Relaxed structures: amorphous SiO2/HfO2 with an oxide layer of 75% Sn and 25% B

Each slab has the added oxide between SiO2 below and HfO2 above. Learned potentials melted, quenched and relaxed it. DFT then relaxed only its middle, for up to 12 steps.

A slab (B2Hf24O111Si24Sn6), relaxed in r2SCAN:
167
Lattice="10.5 0 0 0 10.5 0 0 0 29" pbc="T T F"
O 1.726 0.815 5.178
O 8.563 4.352 5.231
O 8.873 7.211 5.311
O 9.904 9.843 5.299
O 4.494 1.259 5.377
O 7.326 1.817 5.502
O 9.898 2.016 5.536
O 2.766 3.223 5.559
Si 0.227 0.651 5.84
O 5.592 3.574 5.783
O 6.58 5.995 5.84
Si 2.967 1.622 5.87
Si 8.563 2.838 5.917
Si 8.208 5.837 5.887
Si 5.797 2.002 6.044
O 1.761 5.754 6.064
Si 9.53 8.482 6.126
Si 2.728 4.519 6.512
Si 5.654 4.928 6.648
O 0.451 7.987 6.68
O 4.114 5.325 6.774
Si 1.43 6.865 7.215
O 8.553 8.902 7.34
O 0.432 0.506 7.455
O 2.876 1.287 7.464
O 8.455 3.114 7.531
O 8.64 5.703 7.458
O 5.712 1.647 7.615
O 2.737 7.598 7.845
O 2.188 3.916 7.928
O 4.38 9.688 7.952
O 6.353 4.644 8.095
Si 7.969 4.474 8.305
Si 1.719 0.686 8.439
O 0.811 6.047 8.467
Si 5.336 0.362 8.57
Si 3.304 8.784 8.757
Si 8.082 9.222 8.837
O 6.681 10.021 8.758
Si 1.815 4.915 9.191
O 2.122 9.825 9.193
O 1.289 1.873 9.337
O 7.834 7.787 9.591
O 3.224 5.54 9.703
O 9.092 10.242 9.694
O 8.108 5.029 9.825
O 4.622 0.863 9.97
O 3.936 8.091 10.066
O 1.138 4.083 10.445
O 5.76 6.257 10.394
Si 7.375 6.434 10.363
Si 4.163 6.547 10.581
Si 1.264 2.482 10.779
O 7.884 1.828 10.882
Si 9.118 0.735 11.016
Si 4.298 1.637 11.37
O 10.461 1.687 11.385
O 2.728 2.118 11.468
O 5.44 2.808 11.468
O 7.919 6.557 11.896
Si 6.974 2.61 11.976
O 3.646 6.475 12.084
O 8.811 10.268 12.256
O 7.638 3.986 12.403
O 4.604 0.731 12.711
Si 8.123 5.388 12.996
O 1.057 7.043 13.069
O 2.191 9.727 13.184
Sn 2.86 7.855 13.264
O 6.942 1.699 13.364
O 4.763 8.435 13.551
O 9.508 5.225 13.734
Si 5.711 0.722 13.896
O 6.626 9.894 14.132
Sn 8.643 0.013 14.196
Sn 1.762 0.787 14.249
O 6.976 5.789 14.166
O 10.323 0.979 14.322
O 8.519 8.283 14.273
O 2.796 2.458 14.365
Sn 6.377 7.848 14.482
O 5.472 3.986 14.706
Sn 0.462 6.138 14.675
B 6.496 4.751 15.094
O 2.633 7.019 15.202
O 5.218 1.145 15.395
B 8.793 7.817 15.558
Sn 4.165 2.858 15.741
O 5.234 6.848 15.796
O 0.925 4.74 15.91
O 8.026 0.623 16.004
O 10.007 7.39 15.98
O 1.925 0.401 16.134
Si 3.77 6.37 16.146
O 7.196 4.582 16.236
O 7.603 7.88 16.316
O 3.55 4.765 16.39
Hf 6.851 0.884 17.486
O 3.023 2.506 17.475
O 5.539 2.686 17.64
Hf 1.745 4.282 17.601
O 3.478 6.878 17.672
O 5.621 9.692 17.786
O 0.513 2.656 17.931
Hf 1.699 0.814 17.951
O 0.446 9.547 18.009
O 2.979 9.646 18.061
Hf 6.906 4.239 18.154
O 0.928 6.164 18.164
Hf 6.891 8.117 18.216
O 6.106 6.175 18.289
Hf 1.877 8.018 18.409
O 7.968 2.336 18.486
O 7.941 10.026 18.622
O 8.651 4.686 19.008
O 8.608 7.643 19.145
O 3.238 4.524 19.2
Hf 4.264 2.653 19.377
Hf 9.7 2.78 19.422
Hf 9.941 6.125 19.492
Hf 4.413 6.188 19.466
Hf 9.637 9.544 19.468
Hf 4.367 9.799 19.48
O 3.03 1.061 19.615
O 0.058 0.911 19.85
O 5.599 0.985 19.855
O 5.696 4.277 19.917
O 3.172 7.862 19.908
O 5.709 8.08 19.932
O 0.45 4.352 19.989
O 0.478 7.948 20
O 4.49 2.675 21.593
O 9.741 2.675 21.587
O 4.488 6.178 21.593
O 9.739 6.176 21.588
O 4.487 9.676 21.594
O 9.738 9.675 21.588
O 1.769 2.676 21.786
O 7.018 2.677 21.79
O 1.767 6.176 21.787
O 7.016 6.179 21.791
O 1.766 9.676 21.787
O 7.015 9.677 21.791
Hf 0.655 0.926 22.071
Hf 5.904 0.927 22.079
Hf 0.656 4.424 22.072
Hf 5.906 4.427 22.077
Hf 0.654 7.926 22.072
Hf 5.902 7.927 22.08
Hf 3.241 2.675 23.177
Hf 8.493 2.676 23.175
Hf 3.239 6.175 23.177
Hf 8.492 6.176 23.174
Hf 3.238 9.675 23.178
Hf 8.492 9.676 23.175
O 9.787 0.927 23.542
O 4.536 4.425 23.547
O 9.787 4.424 23.542
O 9.787 7.926 23.545
O 2.094 0.927 23.6
O 4.535 0.925 23.55
O 7.346 0.927 23.603
O 2.095 4.426 23.601
O 7.348 4.429 23.602
O 2.094 7.926 23.599
O 4.535 7.926 23.552
O 7.347 7.928 23.604

A slab (B2Hf24O111Si24Sn6), relaxed in r2SCAN:
167
Lattice="10.5 0 0 0 10.5 0 0 0 29" pbc="T T F"
O 9.453 1.031 5.195
O 2.692 1.472 5.207
O 0.976 9.902 5.187
O 3.265 4.152 5.43
O 9.105 8.671 5.394
O 3.424 9.337 5.38
O 4.354 6.725 5.453
O 8.498 3.562 5.576
Si 9.963 10.041 5.706
O 0.69 3.065 5.825
Si 2.359 10.477 5.802
O 5.934 4.643 5.865
O 8.193 6.123 5.92
Si 9.647 2.476 5.99
Si 2.338 2.895 5.957
Si 4.397 5.188 6.068
Si 4.208 8.184 6.2
Si 7.524 4.675 6.305
Si 8.807 7.499 6.527
O 5.645 8.907 6.479
O 9.979 10.101 7.329
O 2.252 0.192 7.434
O 10.143 7.243 7.39
O 2.799 2.696 7.514
O 9.347 2.107 7.553
O 3.961 5.355 7.636
O 3.351 7.867 7.553
O 7.769 8.031 7.634
O 7.481 0.161 7.68
Si 6.704 9.219 7.663
O 7.533 4.379 7.891
Si 9.003 0.622 8.11
Si 2.952 1.328 8.379
Si 3.072 6.487 8.389
O 1.5 6.109 8.522
O 4.458 0.77 8.642
Si 0.149 6.955 8.928
O 5.828 9.13 8.992
Si 7.053 4.634 9.418
O 9.278 0.301 9.672
O 10.307 8.362 9.726
O 2.232 1.584 9.77
O 5.511 4.946 9.781
Si 5.367 10.459 9.78
O 3.594 6.669 9.909
O 6.529 0.995 10.13
O 7.504 3.267 10.09
O 10.269 5.888 10.095
O 7.823 5.82 10.175
Si 9.361 9.419 10.558
Si 4.769 5.998 10.787
O 7.825 8.933 10.839
Si 7.016 2.146 11.108
Si 9.091 5.735 11.174
O 5.179 9.732 11.25
Si 1.883 1.756 11.317
O 5.763 7.15 11.315
O 0.358 2.256 11.411
Si 6.377 8.63 11.619
O 8.343 1.781 11.948
O 9.257 4.311 11.917
O 2.076 0.262 11.959
O 2.808 2.863 12.024
O 4.134 5.186 12.046
O 10.124 9.75 11.973
O 5.804 2.659 12.054
Si 9.582 2.785 12.221
O 8.966 6.809 12.353
Si 3.427 4.045 12.944
Si 0.94 10.049 12.879
O 6.753 8.632 13.188
B 5.687 2.668 13.439
O 9.829 2.689 13.833
O 1.38 8.808 13.8
O 4.529 3.294 13.925
O 2.262 4.709 13.862
O 0.69 0.805 13.962
Hf 8.091 7.45 14.002
O 6.645 2.119 14.175
B 10.006 1.428 14.365
O 9.69 5.577 14.929
O 9.255 8.517 15.074
O 9.207 0.789 15.203
O 7.091 6.259 15.239
Sn 1.018 5.039 15.323
Sn 0.578 8.609 15.642
Sn 2.429 1.502 15.855
Sn 7.564 1.693 15.904
Sn 8.152 4.847 16.056
O 1.444 6.832 16.165
O 9.061 3.135 16.345
O 1.388 3.264 16.25
O 1.464 10.287 16.327
O 6.51 0.103 16.361
O 6.631 3.48 16.462
O 0.032 8.598 17.767
O 2.698 1.453 17.894
O -0.001 5.126 17.943
O 7.859 5.366 18.009
O 7.85 1.586 18.118
O 2.493 5.097 18.146
O 5.226 8.544 18.086
O 5.326 1.668 18.216
O 5.321 5.156 18.21
O 7.72 8.55 18.156
O 2.471 8.572 18.248
O 0.22 1.637 18.264
Hf 6.421 10.281 18.32
Sn 1.137 3.456 18.403
Hf 1.275 6.843 18.385
Hf 1.228 10.305 18.444
Hf 6.354 3.369 18.513
Hf 6.377 6.918 18.52
Hf 9.148 1.603 19.646
Hf 9.12 5.162 19.631
Hf 9.046 8.611 19.607
Hf 3.883 1.598 19.651
Hf 3.852 5.123 19.661
Hf 3.873 8.613 19.663
O 10.236 6.911 19.758
O 10.204 10.265 19.795
O 10.176 3.446 19.885
O 4.95 10.341 19.857
O 2.411 3.264 20.006
O 4.913 3.382 19.988
O 7.694 3.436 20.049
O 4.977 6.884 19.99
O 2.44 6.808 20.099
O 7.68 6.835 20.116
O 2.431 10.444 20.086
O 7.703 10.37 20.069
O 3.573 1.618 21.761
O 8.824 1.617 21.762
O 3.573 5.112 21.759
O 8.822 5.114 21.763
O 3.571 8.617 21.756
O 8.821 8.615 21.761
O 1.045 1.62 21.957
O 6.295 1.613 21.95
O 1.043 5.116 21.954
O 6.295 5.11 21.955
O 1.044 8.617 21.956
O 6.293 8.611 21.953
Hf 2.163 3.368 22.245
Hf 7.413 3.362 22.243
Hf 2.158 6.866 22.24
Hf 7.409 6.861 22.244
Hf 2.159 10.368 22.242
Hf 7.41 10.363 22.243
Hf 4.827 1.611 23.344
Hf 10.076 1.617 23.348
Hf 4.824 5.109 23.344
Hf 10.075 5.114 23.347
Hf 4.822 8.611 23.341
Hf 10.072 8.615 23.346
O 3.532 3.366 23.72
O 8.781 3.365 23.72
O 3.528 6.867 23.712
O 8.777 6.868 23.719
O 3.529 10.363 23.715
O 8.779 10.365 23.718
O 0.724 3.368 23.773
O 5.974 3.358 23.769
O 0.72 6.864 23.769
O 5.969 6.86 23.768
O 0.721 10.367 23.768
O 5.971 10.362 23.765

A slab (B2Hf24O111Si24Sn6), relaxed in r2SCAN:
167
Lattice="10.5 0 0 0 10.5 0 0 0 29" pbc="T T F"
O 9.097 1.572 5.065
O 8.231 4.339 5.154
O 7.171 6.848 5.155
O 8.261 9.441 5.211
O 0.413 10.182 5.454
Si 9.341 0.075 5.716
O 5.529 4.785 5.825
Si 7.1 5.345 5.835
Si 7.196 8.347 5.843
O 3.192 10.084 5.806
Si 8.939 3.014 5.857
O 5.653 8.899 5.861
O 5.599 0.946 6.039
O 2.897 3.779 6.278
O 10.487 3.394 6.368
Si 4.717 10.113 6.426
Si 1.708 10.411 6.438
O 1.726 1.472 6.877
O 7.702 2.66 6.881
Si 1.526 3.075 6.942
Si 4.393 4.19 6.884
Si 6.295 1.896 7.178
O 9.164 0.213 7.334
O 7.541 5.536 7.395
O 7.702 8.119 7.372
O 5.116 2.912 7.58
O 1.435 9.415 7.694
O 4.487 10.1 8.035
O 4.138 5.215 8.117
Si 7.386 6.855 8.339
O 6.744 0.899 8.369
O 1.603 3.578 8.475
Si 8.28 0.438 8.654
O 5.848 6.997 8.838
Si 1.521 9.074 9.243
O 9.025 1.712 9.285
Si 4.888 5.82 9.426
O 1.333 7.483 9.377
O 8.409 6.779 9.596
Si 4.309 10.108 9.618
O 8.091 9.805 9.802
O 2.971 9.272 9.916
O 3.998 1.092 10.139
Si 1.335 3.802 10.061
O 0.436 9.965 10.056
O 5.792 4.741 10.259
O 3.774 6.529 10.348
O 5.526 9.407 10.382
O 10.319 3.504 10.516
Si 2.18 6.718 10.539
O 1.499 5.297 10.553
Si 9.171 2.407 10.716
O 2.458 2.999 10.873
Si 7.007 9.516 10.988
O 7.755 3.051 11.167
Si 8.393 6.874 11.23
Si 3.125 1.639 11.396
Si 0.416 0.132 11.548
Si 6.765 4.307 11.519
O 9.77 1.26 11.713
O 7.441 8.114 11.657
O 7.764 5.538 11.846
O 1.892 0.686 11.857
O 9.84 7.059 11.923
O 1.908 7.519 11.928
O 6.985 0.145 12.142
O 4.134 1.736 12.621
O 0.1 9.46 12.62
Si 0.519 7.888 12.662
O 5.928 4.03 12.849
O 2.885 3.909 13.851
Sn 4.681 3.042 13.978
Sn 6.73 0.24 14.052
O 0.795 7.586 14.229
O 8.547 0.942 14.436
O 0.639 4.458 14.386
B 1.942 4.184 14.765
O 5.588 1.515 14.919
O 6.487 9.073 15.064
O 8.753 6.853 15.285
O 7.823 4.227 15.592
Sn 9.693 4.842 15.656
O 5.13 3.925 15.79
Sn 10.409 8.084 15.859
Sn 9.562 0.913 16.031
O 2.29 4.108 16.129
Hf 7.364 7.881 16.319
Si 6.474 4.545 16.396
O 0.607 10.053 16.367
O 10.11 2.831 16.472
O 8.84 9.339 16.601
O 3.451 6.163 16.681
O 6.231 6.151 16.688
O 0.23 6.26 16.725
B 3.153 4.86 16.832
O 6.468 3.992 17.986
O 8.991 1.069 18.05
O 3.7 4.337 18.08
O 8.525 7.375 18.103
O 6.13 8.321 18.109
Hf 4.693 6.655 18.161
O 3.603 8.362 18.225
O 3.721 1.056 18.288
O 8.991 4.595 18.263
O 6.224 1.011 18.36
O 0.953 1.15 18.431
O 0.711 8.127 18.379
O 0.971 4.545 18.524
Sn 10.3 9.928 18.484
Hf 4.937 2.682 18.613
Hf 10.231 2.878 18.593
Hf 10.165 6.237 18.744
Hf 4.86 9.914 18.755
O 8.702 9.664 19.733
Hf 7.62 0.983 19.776
Hf 7.574 4.53 19.766
O 3.441 6.355 19.781
Hf 7.515 7.896 19.758
Hf 2.272 8.123 19.821
Hf 2.34 1.116 19.872
Hf 2.399 4.565 19.872
O 6.162 6.218 19.898
O 8.71 2.73 19.976
O 3.533 2.842 20.098
O 3.473 9.849 20.218
O 0.989 2.806 20.329
O 6.176 2.834 20.258
O 8.718 6.23 20.28
O 1.002 6.379 20.324
O 0.953 9.839 20.268
O 6.217 9.766 20.299
O 2.094 1.046 21.939
O 7.346 1.054 21.945
O 7.346 4.544 21.945
O 2.096 4.55 21.94
O 2.095 8.048 21.944
O 7.345 8.048 21.944
O 4.818 1.05 22.134
O 10.066 1.048 22.134
O 4.818 4.548 22.138
O 10.068 4.55 22.136
O 4.819 8.048 22.139
O 10.066 8.049 22.138
Hf 0.682 2.799 22.42
Hf 5.935 2.799 22.431
Hf 0.683 6.3 22.426
Hf 5.932 6.297 22.428
Hf 0.683 9.799 22.424
Hf 5.932 9.8 22.426
Hf 3.346 1.047 23.524
Hf 8.598 1.048 23.529
Hf 3.346 4.546 23.526
Hf 8.598 4.547 23.529
Hf 3.347 8.047 23.528
Hf 8.597 8.048 23.528
O 2.052 2.799 23.894
O 7.303 2.801 23.908
O 9.746 2.797 23.949
O 2.052 6.299 23.901
O 7.303 6.3 23.901
O 2.052 9.802 23.899
O 4.493 9.798 23.95
O 7.303 9.802 23.899
O 4.493 2.796 23.953
O 4.494 6.297 23.952
O 9.744 6.298 23.952
O 9.744 9.799 23.952

A slab (B2Hf24O111Si24Sn6), relaxed in r2SCAN:
167
Lattice="10.5 0 0 0 10.5 0 0 0 29" pbc="T T F"
O 8.393 4.509 5.039
O 8.244 7.063 5.028
O 7.973 9.884 5.113
O 0.347 5.81 5.25
O 7.394 2.097 5.381
O 5.726 4.216 5.513
O 3.001 4.612 5.543
Si 9.213 5.822 5.565
O 9.852 1.128 5.717
Si 7.237 3.66 5.817
Si 8.248 0.815 5.889
Si 8.273 8.459 5.87
O 0.649 3.451 5.96
O 4.195 2.248 6.15
Si 1.443 4.853 6.053
Si 4.308 3.884 6.237
O 9.821 8.393 6.307
Si 0.405 1.994 6.597
O 1.873 1.411 6.848
O 1.326 9.439 7.117
Si 3.43 1.327 7.237
O 9.158 5.789 7.192
O 7.431 8.527 7.285
O 3.8 10.243 7.342
O 7.784 0.582 7.443
O 7.485 3.846 7.43
O 1.698 5.361 7.584
Si 0.031 8.687 7.709
O 4.382 4.26 7.841
O 3.086 7.684 7.904
O 10.147 2.132 7.992
Si 2.68 9.255 7.965
Si 8.338 4.94 8.288
Si 7.905 9.722 8.324
Si 1.965 6.646 8.523
O 0.535 7.417 8.58
O 3.798 1.893 8.709
O 9.495 9.501 8.653
Si 4.275 3.345 9.169
O 9.368 4.066 9.3
O 7.553 5.926 9.34
O 2.236 9.923 9.43
Si 10.021 2.542 9.521
O 6.946 9.825 9.582
O 5.678 3.271 9.954
O 2.476 6.288 9.984
O 0.963 1.903 10.112
O 3.099 3.829 10.135
O 8.934 1.715 10.394
Si 1.718 0.504 10.571
Si 2.327 4.984 10.907
Si 7.373 6.282 10.939
Si 6.713 9.448 11.134
O 0.782 4.588 11.197
O 6.913 7.829 11.211
O 3.05 0.852 11.47
Si 5.997 3.591 11.513
O 6.343 5.185 11.587
O 5.206 9.786 11.572
O 0.645 10.248 11.554
O 8.724 6.139 11.777
Si 8.317 1.486 11.867
O 7.725 10.453 11.973
O 7.167 2.621 12.054
O 1.279 7.293 12.235
O 4.689 3.228 12.378
O 2.99 5.181 12.37
Sn 10.482 5.897 12.431
Si 4.008 10.45 12.442
O 9.39 1.769 13.064
Sn 1.111 9.076 13.052
O 3.08 9.287 13.095
Si 3.492 3.899 13.224
O 4.685 0.825 13.645
O 2.228 2.928 13.599
O 10.215 4.6 13.962
O 10.068 8.089 13.994
Sn 0.414 2.417 14.058
O 0.978 0.434 14.43
O 4.164 4.459 14.551
O 7.335 4.695 15.204
O 7.784 7.841 15.397
Si 9.368 8.1 15.435
B 1.902 10.487 15.374
O 1.998 9.109 15.49
Sn 4.659 0.658 15.587
O 4.977 9.197 15.593
Hf 9.161 4.798 15.687
O 10.131 2.961 15.914
Hf 5.496 4.623 15.901
O 2.258 5.912 15.927
O 2.736 0.842 16.022
O 5.009 6.578 15.97
O 5.168 2.535 16.093
O 9.703 9.511 16.143
O 9.891 6.679 16.279
Hf 3.229 7.707 16.259
Hf 6.266 8.036 16.64
B 2.353 5.013 16.896
O 3.532 4.472 17.382
O 5.08 0.699 17.773
O 0.634 1.054 17.788
O 8.805 4.358 17.789
O 1.242 4.74 17.797
O 4.455 8.204 17.824
Sn 9.42 10.174 17.944
Hf 9.902 2.65 18.031
O 6.043 4.132 17.991
O 1.999 7.522 17.963
O 7.217 9.344 17.97
Hf 4.596 2.663 18.092
O 8.377 1.381 18.201
O 6.982 6.604 18.153
Hf 0.19 6.598 18.297
O 9.635 8.245 18.519
O 2.785 2.716 19.215
Hf 7.405 4.889 19.297
Hf 6.231 0.312 19.441
Hf 7.84 7.88 19.477
Hf 3.396 8.147 19.459
O 2.433 9.85 19.453
Hf 1.536 1.013 19.64
Sn 2.592 4.766 19.557
O 9.146 6.045 19.671
O 5.497 2.305 19.786
O 4.067 6.104 19.813
O 10.336 10.305 19.76
O 0.057 2.568 19.943
O 1.234 6.245 20.1
O 4.991 9.415 20.21
O 7.718 9.703 20.324
O 6.672 6.774 20.858
O 8.213 3.913 21.169
O 8.949 7.896 21.262
O 3.2 4.327 21.449
Hf 9.625 9.857 21.523
O 3.217 0.948 21.608
O 5.831 0.946 21.558
O 8.538 1.05 21.586
O 5.728 4.393 21.567
O 3.267 7.797 21.573
O 0.446 4.42 21.791
Hf 10.276 6.416 21.774
Hf 4.707 2.674 21.944
Hf 4.813 6.207 21.974
O 0.517 0.761 22.116
Hf 9.875 2.618 22.051
O 0.539 8.365 22.321
Hf 4.614 9.887 22.287
Hf 7.388 7.629 22.646
O 5.413 8.155 22.776
Hf 7.3 4.321 22.97
O 8.692 6.053 22.982
Hf 7.167 1.007 23.122
Hf 1.993 4.423 23.094
O 8.127 9.528 23.085
Hf 2.233 7.77 23.231
Hf 2.093 1.143 23.255
O 3.34 2.744 23.485
O 6.061 2.76 23.453
O 3.418 6.035 23.493
O 6.262 5.995 23.472
O 0.964 6.178 23.535
O 8.536 2.677 23.604
O 0.863 2.753 23.657
O 2.794 9.725 23.68
O 5.551 0.064 23.862

A slab (B2Hf24O111Si24Sn6), relaxed in r2SCAN:
167
Lattice="10.5 0 0 0 10.5 0 0 0 29" pbc="T T F"
O 4.413 2.258 5.13
O 3.94 5.146 5.18
O 2.058 3.404 5.319
O 4.41 7.723 5.434
O 5.436 10.142 5.521
O 2.868 0.084 5.59
O 1.858 6.798 5.589
O 9.622 7.086 5.638
Si 3.628 3.621 5.663
O 0.536 1.276 5.827
O 7.02 7.79 5.795
Si 4.308 0.776 5.878
Si 3.434 6.524 5.916
O 0.703 9.109 6.008
Si 5.616 8.594 6.085
Si 0.883 2.815 6.248
O 10.113 3.799 6.159
O 7.891 5.193 6.268
Si 0.564 7.515 6.266
Si 1.424 10.497 6.327
Si 8.194 6.815 6.389
Si 8.693 3.921 6.933
O 8.135 2.381 6.98
O 3.928 3.719 7.252
O 4.317 1.161 7.47
O 3.536 6.479 7.526
O 5.439 8.671 7.702
O 1.507 2.741 7.764
O 1.609 0.13 7.949
O 0.491 7.145 7.862
O 6.822 0.281 7.998
O 8.406 7.182 7.97
Si 4.563 2.6 8.207
Si 7.302 1.797 8.264
O 6.127 2.892 8.305
O 8.848 4.271 8.493
Si 1.221 1.483 8.751
Si 9.74 7.282 8.908
Si 6.03 9.64 8.852
O 10.134 1.451 9.075
Si 3.975 6.246 9.066
O 5.521 5.684 9.165
O 3.945 2.628 9.661
O 6.871 8.539 9.694
O 7.857 1.908 9.792
O 9.402 8.659 9.778
O 3.13 5.085 9.919
O 5.134 10.43 9.94
Si 9.101 4.748 9.996
O 9.973 6.096 9.98
O 3.898 7.562 10.04
O 1.837 1.441 10.234
Si 9.36 1.991 10.392
Si 6.159 5.413 10.649
Si 3.789 3.83 10.706
O 7.692 5.054 10.689
O 9.818 3.527 10.756
Si 8.054 8.836 10.75
O 5.285 4.172 11.284
O 7.299 10.202 11.485
Si 5.641 10.351 11.506
O 5.832 6.656 11.591
Si 4.486 7.575 11.585
O 9.517 1.206 11.777
Sn 2.655 1.099 11.97
O 8.311 7.875 12.017
O 3.199 3.146 12.067
O 5.04 8.992 12.112
O 4.79 1.087 12.207
O 0.175 9.269 12.276
O 2.503 9.683 12.362
O 3.431 6.915 12.596
B 1.385 9.102 12.864
O 1.533 1.687 13.472
Sn 4.806 3.017 13.512
O 6.756 3.14 13.518
Sn 9.171 8.858 13.488
Sn 10.133 1.65 13.583
O 1.366 8.297 13.992
O 3.962 4.505 14.435
Sn 3.905 6.381 14.435
O 7.51 8.984 14.519
O 9.58 0.021 14.551
O 9.162 2.998 14.573
O 5.665 7.108 14.76
Si 7.559 2.825 14.911
O 4.431 1.886 15.028
B 2.114 8.465 15.142
O 7.276 1.272 15.376
Si 6.185 8.472 15.396
O 5.172 9.701 15.6
O 2.771 7.354 15.686
O 2.251 9.61 15.793
O 7.052 3.747 16.117
Hf 8.418 10.039 16.369
Hf 5.459 1.104 16.49
O 9.793 8.623 16.555
O 6.935 8.356 16.828
Hf 2.965 9.137 17.632
O 7.037 0.311 17.706
O 9.509 0.45 17.74
O 5.025 5.433 17.846
O 4.457 0.051 18.026
Hf 6.477 4.175 18.032
O 5.355 2.439 18.122
O 0.738 4.89 18.07
O 8.233 5.453 18.216
O 1.498 10.371 18.222
O 1.666 7.781 18.37
Hf 10.379 9.034 18.434
O 4.441 8.019 18.524
Sn 9.618 3.969 18.673
Hf 6.221 9.093 18.671
O 7.959 2.801 18.791
O 8.287 8.821 18.913
Hf 8.423 0.922 19.409
O 10.253 2.312 19.547
Hf 1.194 6.157 19.535
O 2.891 2.417 19.595
Hf 4.807 6.286 19.613
Hf 4.491 1.323 19.713
Hf 1.382 1.17 19.76
Hf 8.291 6.787 19.776
O 10.167 7.533 19.807
O 6.431 7.577 19.993
O 6.442 0.117 20.12
O 6.375 4.964 20.087
O 3.004 5.508 20.127
O 10.097 10.348 20.172
O 3.096 10.396 20.23
O 9.886 5.146 20.264
O 1.251 1.095 21.816
O 4.753 1.093 21.813
O 8.253 1.093 21.814
O 1.251 6.346 21.823
O 4.751 6.343 21.818
O 8.256 6.342 21.821
O 1.254 3.819 22.016
O 4.753 3.819 22.014
O 8.255 3.817 22.013
O 1.254 9.068 22.013
O 4.754 9.067 22.01
O 8.258 9.066 22.013
Hf 3.003 4.934 22.306
Hf 6.505 4.931 22.304
Hf 10.004 4.933 22.307
Hf 3.004 10.182 22.298
Hf 6.506 10.18 22.298
Hf 10.005 10.182 22.3
Hf 1.253 2.346 23.402
Hf 4.753 2.343 23.399
Hf 8.254 2.343 23.4
Hf 1.254 7.598 23.406
Hf 4.755 7.596 23.402
Hf 8.256 7.595 23.404
O 10.001 1.05 23.772
O 3.006 1.051 23.769
O 6.504 1.051 23.767
O 3.003 3.492 23.829
O 6.504 3.492 23.827
O 10.004 3.491 23.829
O 3.009 6.302 23.778
O 6.502 6.303 23.773
O 10.002 6.3 23.782
O 3.003 8.744 23.826
O 6.506 8.744 23.825
O 10.006 8.742 23.829
